Relaxed point defects in GaWFO4 (C2/c)

Each is one defect in a periodic cell, named by the atoms that it adds and removes. Nearby atoms may have rearranged, and its site needn't be the most stable one. Unless it was free, the lattice is the bulk crystal's, which may come from another functional.

One interstitial H atom (F10Ga10HO40W10, charge +1), loosely relaxed in r2SCAN:
71
Lattice="6.436 4.3841 -6.7245 7.5852 4.3841 6.7242 10.5159 -4.3841 -0.0002" pbc="T T T"
O 15.24 0.616 -6.279
O 10.332 2.642 -6.023
W 16.364 1.498 -5.228
W 9.275 1.533 -5.131
F 12.903 0.58 -4.951
F 9.304 4.976 -4.935
O 17.257 0.336 -4.269
O 10.27 0.361 -4.232
O 15.522 2.562 -4.118
O 8.405 2.558 -3.97
Ga 11.961 0.048 -3.378
Ga 8.457 4.402 -3.31
O 11.999 1.906 -2.72
O 18.952 1.885 -2.725
O 4.896 1.882 -2.598
O 10.158 4.12 -2.477
O 17.124 4.096 -2.479
O 13.646 -0.269 -2.439
F 11.065 -0.501 -1.766
F 14.541 3.872 -1.774
F 7.503 3.874 -1.748
W 11.133 2.939 -1.57
W 18.104 2.926 -1.563
W 7.631 -1.471 -1.529
W 14.552 -1.444 -1.481
O 10.044 1.846 -0.685
O 17.051 1.83 -0.653
O 13.56 6.208 -0.663
O 13.377 -2.471 -0.525
O 8.809 -0.741 -0.356
O 15.677 -0.572 -0.405
O 12.22 3.777 -0.415
O 19.207 3.778 -0.43
Ga 3.445 0.029 0.035
Ga 10.507 0.098 -0.027
Ga 17.49 0.052 0.026
Ga 13.996 4.423 0.021
Ga 20.987 4.383 0.007
H 12.101 -2.121 0.101
O 5.19 0.745 0.428
O 12.287 0.671 0.432
O 15.771 5.072 0.442
O 11.164 -1.843 0.53
O 8.757 5.051 0.465
O 7.381 2.632 0.671
O 14.431 2.634 0.696
O 21.433 2.613 0.675
W 6.341 1.525 1.577
W 13.372 1.533 1.592
W 9.868 5.901 1.593
F 9.988 0.532 1.76
F 16.933 0.581 1.785
F 13.457 4.965 1.815
O 7.35 0.333 2.443
O 14.34 0.338 2.486
O 10.86 4.736 2.502
O 5.501 2.537 2.759
O 12.52 2.551 2.766
O 19.536 2.561 2.75
Ga 16.021 0.023 3.373
Ga 9.019 0.062 3.365
Ga 12.534 4.41 3.407
O 9.043 1.918 3.993
O 16.033 1.899 4.002
O 7.189 4.108 4.264
O 14.216 4.113 4.337
F 15.116 -0.518 4.974
F 11.567 3.905 4.994
W 8.174 2.931 5.162
O 14.167 1.806 6.088
O 9.243 3.814 6.317

One interstitial H atom (F10Ga10HO40W10, charge -1), loosely relaxed in r2SCAN:
71
Lattice="6.436 4.3841 -6.7245 7.5852 4.3841 6.7242 10.5159 -4.3841 -0.0002" pbc="T T T"
O 10.063 2.526 -6.057
O 15.221 0.383 -5.954
F 8.986 4.926 -5.159
F 12.6 0.506 -5.136
W 9.139 1.463 -4.98
W 16.159 1.523 -4.964
O 8.093 2.562 -4.056
O 15.029 2.572 -4.081
O 10.218 0.544 -3.88
O 17.198 0.611 -3.804
Ga 12 -0.033 -3.372
Ga 8.472 4.363 -3.391
Ga 15.436 4.352 -3.392
O 17.23 3.708 -2.956
O 10.293 3.829 -2.971
O 13.8 -0.588 -2.908
O 5.374 1.793 -2.699
O 12.339 1.775 -2.71
O 19.408 1.778 -2.727
W 14.853 -1.503 -1.774
W 11.272 2.867 -1.805
W 18.346 2.868 -1.821
F 14.871 3.746 -1.651
F 11.421 -0.551 -1.618
F 7.91 3.812 -1.635
O 8.799 -0.505 -0.869
O 10.183 1.853 -0.856
O 19.347 3.999 -0.88
O 15.85 -0.392 -0.799
O 12.261 3.922 -0.752
O 3.4 1.839 -0.686
O 17.471 1.83 -0.685
O 13.929 6.141 -0.685
Ga 3.511 -0.004 -0.004
Ga 10.443 0.042 -0.042
Ga 14.024 4.263 -0.004
Ga 7.055 4.372 0.002
Ga 21.075 4.376 -0.048
O 21.193 2.525 0.638
O 10.669 -1.782 0.723
O 11.993 0.82 0.704
O 14.235 2.444 0.654
O 7.126 2.526 0.683
O 15.764 4.735 0.744
O 8.799 4.719 0.77
O 5.167 0.428 0.905
F 9.46 0.545 1.563
F 16.755 0.606 1.61
F 13.181 4.883 1.6
W 9.792 5.841 1.741
W 13.286 1.457 1.811
W 6.167 1.571 1.829
H 13.55 -0.237 1.951
O 19.259 2.539 2.672
O 5.118 2.741 2.65
O 12.272 2.486 2.887
O 10.864 4.938 2.863
O 7.203 0.67 3.001
O 14.618 1.245 3.233
Ga 16.15 0.124 3.393
Ga 12.665 4.314 3.375
O 7.372 3.673 3.767
O 14.491 3.912 3.795
O 9.494 1.716 4.049
O 16.827 1.771 4.202
W 15.452 2.753 4.82
W 8.413 2.801 4.94
F 15.554 -0.607 5.107
F 12.065 3.858 5.165
O 9.4 3.95 5.881
O 14.518 1.807 6.013

One interstitial H atom (F10Ga10HO40W10, atomic moments summing to 0.9 μB), loosely relaxed in r2SCAN:
71
Lattice="6.436 4.3841 -6.7245 7.5852 4.3841 6.7242 10.5159 -4.3841 -0.0002" pbc="T T T"
O 15.298 0.521 -6.376
O 10.316 2.664 -6.022
W 16.315 1.397 -5.163
W 9.277 1.539 -5.127
F 12.929 0.57 -4.957
F 9.243 4.99 -4.967
O 10.286 0.384 -4.219
O 15.516 2.61 -4.067
O 17.167 0.283 -4.021
O 8.389 2.539 -3.97
Ga 11.981 0.054 -3.379
Ga 8.404 4.413 -3.316
O 12.039 1.907 -2.727
O 19.039 1.893 -2.687
O 4.935 1.86 -2.616
O 10.163 4.092 -2.555
O 13.669 -0.287 -2.477
O 17.211 4.113 -2.483
F 11.082 -0.486 -1.771
F 7.602 3.821 -1.672
F 14.592 3.866 -1.744
W 7.629 -1.477 -1.556
W 11.14 2.943 -1.605
W 18.155 2.927 -1.552
W 14.584 -1.455 -1.509
O 17.078 1.824 -0.665
O 10.059 1.852 -0.716
O 13.566 6.207 -0.681
O 13.42 -2.474 -0.571
O 8.736 -0.622 -0.425
O 15.695 -0.588 -0.411
O 12.215 3.798 -0.448
O 19.253 3.771 -0.399
Ga 3.438 0.052 0.027
Ga 10.484 0.089 -0.016
Ga 17.493 0.051 0.027
Ga 13.996 4.43 0.005
Ga 21.055 4.377 0.003
H 11.912 -2.046 0.196
O 5.206 0.721 0.437
O 12.294 0.695 0.412
O 8.758 5.045 0.486
O 15.769 5.065 0.462
O 11.035 -1.741 0.571
O 7.39 2.645 0.725
O 21.45 2.58 0.687
O 14.424 2.655 0.716
W 6.327 1.531 1.597
W 13.354 1.545 1.588
W 9.859 5.903 1.607
F 9.956 0.62 1.735
F 16.895 0.604 1.765
F 13.405 4.972 1.781
O 7.322 0.38 2.52
O 14.317 0.37 2.518
O 10.821 4.735 2.549
O 5.432 2.549 2.735
O 12.452 2.553 2.735
O 19.511 2.574 2.743
Ga 9.064 0.006 3.348
Ga 16.018 0.023 3.365
Ga 12.516 4.4 3.391
O 9.092 1.876 4.026
O 16.086 1.879 4.018
O 7.217 4.055 4.168
O 14.208 4.061 4.251
F 15.124 -0.55 4.953
F 11.589 3.887 5.001
W 8.188 2.918 5.138
O 14.182 1.8 6.081
O 9.243 3.827 6.28
